Relaxed structures: I4/mmm Sr4As2O(001) on P63/mmc MoSe2(0001)

5 cells of Sr4As2O(001) on 12 of MoSe2(0001), with [1-10] along [11-20]; the film is strained by +0.5% and −3.3% in the plane and +0.8% along its normal. The learned potential PET-MAD placed the film on the substrate, for up to three pairs of terminations. DFT then relaxed up to 6 Å on each side of the interface, with the rest of the substrate held and the rest of the film rigid, and the same atoms of each slab alone.

The interface (30 As, 48 Mo, 15 O, 96 Se and 60 Sr atoms), relaxed in r2SCAN+rVV10:
249
Lattice="6.6199 0 0 -3.31 17.1991 0 0 0 61.44" pbc="T T F"
Se 1.66 0.955 6.62
Se 4.97 0.955 6.62
Se 0.005 3.822 6.62
Se 3.315 3.822 6.62
Se 1.66 6.688 6.62
Se 4.97 6.688 6.62
Se 0.005 9.555 6.62
Se 3.315 9.555 6.62
Se -1.65 12.421 6.62
Se 1.66 12.421 6.62
Se 0.005 15.288 6.62
Se 3.315 15.288 6.62
Mo 0.003 1.91 8.274
Mo 3.313 1.91 8.274
Mo 1.658 4.777 8.274
Mo 4.968 4.777 8.274
Mo 0.003 7.643 8.274
Mo 3.313 7.643 8.274
Mo -1.652 10.51 8.274
Mo 1.658 10.51 8.274
Mo 0.003 13.376 8.274
Mo 3.313 13.376 8.274
Mo -1.652 16.243 8.274
Mo 1.658 16.243 8.274
Se 1.657 0.954 9.923
Se 4.967 0.954 9.923
Se 0.002 3.82 9.923
Se 3.312 3.82 9.923
Se 1.657 6.687 9.923
Se 4.967 6.687 9.923
Se 0.002 9.553 9.923
Se 3.312 9.553 9.923
Se -1.653 12.42 9.923
Se 1.657 12.42 9.923
Se 0.002 15.286 9.923
Se 3.312 15.286 9.923
Se 0 1.911 13.208
Se 3.31 1.911 13.208
Se 1.655 4.777 13.208
Se 4.965 4.777 13.208
Se 0 7.644 13.208
Se 3.31 7.644 13.208
Se -1.655 10.511 13.208
Se 1.655 10.511 13.208
Se 0 13.377 13.208
Se 3.31 13.377 13.208
Se -1.655 16.244 13.208
Se 1.655 16.244 13.208
Mo 1.655 0.956 14.867
Mo 4.965 0.956 14.867
Mo 0 3.822 14.867
Mo 3.31 3.822 14.867
Mo 1.655 6.689 14.867
Mo 4.965 6.689 14.867
Mo 0 9.555 14.867
Mo 3.31 9.555 14.867
Mo -1.655 12.422 14.867
Mo 1.655 12.422 14.867
Mo 0 15.288 14.867
Mo 3.31 15.288 14.867
Se 0 1.911 16.526
Se 3.31 1.911 16.526
Se 1.655 4.777 16.526
Se 4.965 4.777 16.526
Se 0 7.644 16.526
Se 3.31 7.644 16.526
Se -1.655 10.511 16.526
Se 1.655 10.511 16.526
Se 0 13.377 16.526
Se 3.31 13.377 16.526
Se -1.655 16.244 16.526
Se 1.655 16.244 16.526
Se 1.655 0.956 19.771
Se 4.965 0.956 19.771
Se 0 3.822 19.771
Se 3.31 3.822 19.771
Se 1.655 6.689 19.771
Se 4.965 6.689 19.771
Se 0 9.555 19.771
Se 3.31 9.555 19.771
Se -1.655 12.422 19.771
Se 1.655 12.422 19.771
Se 0 15.288 19.771
Se 3.31 15.288 19.771
Mo 0 1.911 21.43
Mo 3.31 1.911 21.43
Mo 1.655 4.777 21.43
Mo 4.965 4.777 21.43
Mo 0 7.644 21.43
Mo 3.31 7.644 21.43
Mo -1.655 10.511 21.43
Mo 1.655 10.511 21.43
Mo 0 13.377 21.43
Mo 3.31 13.377 21.43
Mo -1.655 16.244 21.43
Mo 1.655 16.244 21.43
Se 1.655 0.956 23.09
Se 4.965 0.956 23.09
Se 0 3.822 23.09
Se 3.31 3.822 23.09
Se 1.655 6.689 23.09
Se 4.965 6.689 23.09
Se 0 9.555 23.09
Se 3.31 9.555 23.09
Se -1.655 12.422 23.09
Se 1.655 12.422 23.09
Se 0 15.288 23.09
Se 3.31 15.288 23.09
Se 3.309 7.624 26.342
Se -1.652 10.51 26.323
Se 1.649 10.511 26.324
Se -0.001 13.402 26.346
Se 3.309 13.393 26.306
Se -0.001 1.923 26.399
Se 3.309 1.918 26.403
Se 1.65 4.769 26.401
Se 4.967 4.769 26.4
Se -0.001 7.637 26.376
Se -1.655 16.264 26.369
Se 1.653 16.264 26.37
Mo 1.674 6.698 28.031
Mo 4.944 6.697 28.031
Mo -0.002 9.579 28.004
Mo 3.309 9.55 27.969
Mo -1.684 12.426 27.973
Mo 1.682 12.427 27.974
Mo -0.002 15.309 28.024
Mo 3.309 15.271 28.002
Mo 1.645 0.956 28.052
Mo 4.973 0.956 28.052
Mo -0.002 3.82 28.072
Mo 3.309 3.829 28.056
Se -1.667 10.527 29.649
Se 1.664 10.527 29.647
Se -0.001 13.353 29.616
Se -0.001 1.91 29.732
Se 3.309 1.893 29.71
Se 1.65 4.8 29.727
Se 4.967 4.8 29.728
Se -0.001 7.683 29.659
Se 3.309 7.675 29.685
Se 3.309 13.368 29.661
Se -1.671 16.223 29.698
Se 1.668 16.223 29.696
Sr 3.283 3.575 32.483
Sr 6.591 0.053 32.592
Sr 3.284 10.286 32.613
Sr -0.03 6.834 32.72
Sr -0.03 13.948 32.708
As 3.281 0.091 33.24
As -0.028 10.333 33.23
As 3.281 13.883 33.239
As -0.029 3.492 33.253
As 3.281 6.856 33.258
O 3.281 10.364 35.257
O -0.029 13.822 35.308
O -0.029 6.919 35.38
Sr 1.626 8.643 35.445
Sr 4.937 8.643 35.445
Sr -1.684 12.089 35.396
Sr 1.626 12.089 35.395
O 6.591 0.062 35.496
Sr 1.631 1.783 35.452
Sr 4.932 1.783 35.452
Sr 1.63 5.189 35.501
Sr 4.932 5.189 35.502
Sr -1.686 15.552 35.485
Sr 1.628 15.552 35.485
O 3.281 3.49 35.673
As 3.282 0.051 37.712
As -0.028 3.491 37.712
As 3.282 6.931 37.712
As -0.028 10.37 37.712
As 3.282 13.81 37.712
Sr 6.59 0.053 38.322
Sr 3.28 3.492 38.322
Sr -0.03 6.932 38.322
Sr 3.28 10.372 38.322
Sr -0.03 13.812 38.322
Sr 3.279 0.053 40.839
Sr -0.031 3.492 40.839
Sr 3.279 6.932 40.839
Sr -0.031 10.372 40.839
Sr 3.279 13.812 40.839
As 6.589 0.051 41.45
As 3.279 3.491 41.45
As -0.031 6.931 41.45
As 3.279 10.37 41.45
As -0.031 13.81 41.45
O 3.28 0.053 43.689
Sr 1.625 1.772 43.691
Sr 4.935 1.772 43.69
O -0.03 3.493 43.689
Sr 1.625 5.212 43.69
Sr 4.935 5.212 43.691
O 3.28 6.933 43.689
Sr 1.625 8.652 43.691
Sr 4.935 8.652 43.69
O -0.03 10.373 43.689
Sr -1.685 12.091 43.691
Sr 1.625 12.091 43.69
O 3.28 13.812 43.689
Sr -1.685 15.531 43.69
Sr 1.625 15.531 43.691
As 6.592 0.051 45.931
As 3.282 3.491 45.931
As -0.028 6.931 45.931
As 3.282 10.37 45.931
As -0.028 13.81 45.931
Sr 3.28 0.053 46.541
Sr -0.03 3.492 46.541
Sr 3.28 6.932 46.541
Sr -0.03 10.372 46.541
Sr 3.28 13.812 46.541
Sr 6.589 0.053 49.057
Sr 3.279 3.492 49.057
Sr -0.031 6.932 49.057
Sr 3.279 10.372 49.057
Sr -0.031 13.812 49.057
As 3.279 0.051 49.668
As -0.031 3.491 49.668
As 3.279 6.931 49.668
As -0.031 10.37 49.668
As 3.279 13.81 49.668
Sr 1.625 1.771 51.95
Sr 4.934 1.772 51.95
Sr 1.624 5.212 51.95
Sr 4.935 5.211 51.95
Sr 1.625 8.651 51.95
Sr 4.934 8.652 51.95
Sr -1.685 12.09 51.95
Sr 1.624 12.092 51.95
Sr -1.686 15.532 51.95
Sr 1.625 15.53 51.95
O 6.589 0.051 52.091
O 3.279 3.491 52.091
O -0.031 6.931 52.091
O 3.279 10.37 52.091
O -0.031 13.81 52.091
As 3.28 0.042 54.164
As -0.03 3.482 54.164
As 3.28 6.922 54.164
As -0.03 10.362 54.164
As 3.28 13.801 54.164
Sr 6.588 0.064 54.706
Sr 3.278 3.504 54.706
Sr -0.032 6.944 54.706
Sr 3.278 10.384 54.706
Sr -0.032 13.823 54.706

The strained slab of I4/mmm Sr4As2O(001) alone (30 As, 15 O and 60 Sr atoms), relaxed in r2SCAN+rVV10:
105
Lattice="6.6199 0 0 -3.31 17.1991 0 0 0 35.84" pbc="T T F"
Sr 6.589 0.06 6.926
Sr 3.279 3.491 6.926
Sr -0.031 6.939 6.925
Sr 3.279 10.374 6.925
Sr -0.031 13.816 6.924
As 3.279 0.052 7.442
As -0.031 3.488 7.442
As 3.279 6.93 7.441
As -0.031 10.368 7.441
As 3.279 13.81 7.441
O 6.589 0.052 9.514
O 3.279 3.492 9.514
O -0.031 6.932 9.51
O 3.279 10.372 9.509
O -0.031 13.811 9.509
Sr 1.624 1.772 9.66
Sr 4.933 1.771 9.66
Sr 1.624 5.211 9.655
Sr 4.935 5.211 9.655
Sr 1.625 8.65 9.657
Sr 4.933 8.651 9.657
Sr -1.685 12.091 9.655
Sr 1.623 12.09 9.656
Sr -1.686 15.531 9.656
Sr 1.626 15.53 9.656
As 3.279 0.051 11.945
As -0.031 3.491 11.945
As 3.279 6.931 11.945
As -0.031 10.371 11.945
As 3.279 13.811 11.945
Sr 6.587 0.053 12.555
Sr 3.277 3.493 12.555
Sr -0.033 6.933 12.555
Sr 3.277 10.372 12.555
Sr -0.033 13.812 12.555
Sr 3.276 0.053 15.072
Sr -0.034 3.493 15.072
Sr 3.276 6.933 15.072
Sr -0.034 10.372 15.072
Sr 3.276 13.812 15.072
As 6.586 0.051 15.683
As 3.276 3.491 15.683
As -0.034 6.931 15.683
As 3.276 10.371 15.683
As -0.034 13.81 15.683
O 3.277 0.053 17.922
Sr 1.622 1.772 17.924
Sr 4.933 1.772 17.923
O -0.033 3.493 17.922
Sr 1.623 5.212 17.923
Sr 4.932 5.212 17.924
O 3.277 6.933 17.922
Sr 1.622 8.652 17.924
Sr 4.933 8.652 17.923
O -0.033 10.373 17.922
Sr -1.688 12.092 17.924
Sr 1.623 12.092 17.923
O 3.277 13.813 17.922
Sr -1.687 15.531 17.923
Sr 1.622 15.532 17.924
As 6.589 0.051 20.164
As 3.279 3.491 20.164
As -0.031 6.931 20.164
As 3.279 10.371 20.164
As -0.031 13.811 20.164
Sr 3.277 0.053 20.773
Sr -0.033 3.493 20.773
Sr 3.277 6.933 20.773
Sr -0.033 10.372 20.773
Sr 3.277 13.812 20.773
Sr 6.586 0.053 23.29
Sr 3.276 3.493 23.29
Sr -0.034 6.933 23.29
Sr 3.276 10.372 23.29
Sr -0.034 13.812 23.29
As 3.276 0.051 23.901
As -0.034 3.491 23.901
As 3.276 6.931 23.901
As -0.034 10.371 23.901
As 3.276 13.81 23.901
Sr 1.622 1.771 26.183
Sr 4.931 1.773 26.183
Sr 1.621 5.213 26.183
Sr 4.932 5.211 26.183
Sr 1.622 8.651 26.183
Sr 4.931 8.652 26.183
Sr -1.688 12.091 26.183
Sr 1.621 12.092 26.183
Sr -1.688 15.532 26.183
Sr 1.622 15.531 26.183
O 6.586 0.051 26.324
O 3.276 3.491 26.324
O -0.034 6.931 26.324
O 3.276 10.371 26.324
O -0.034 13.81 26.324
As 3.277 0.042 28.397
As -0.033 3.482 28.397
As 3.277 6.922 28.397
As -0.033 10.362 28.397
As 3.277 13.802 28.397
Sr 6.585 0.065 28.939
Sr 3.275 3.504 28.939
Sr -0.035 6.944 28.939
Sr 3.275 10.384 28.939
Sr -0.035 13.824 28.939
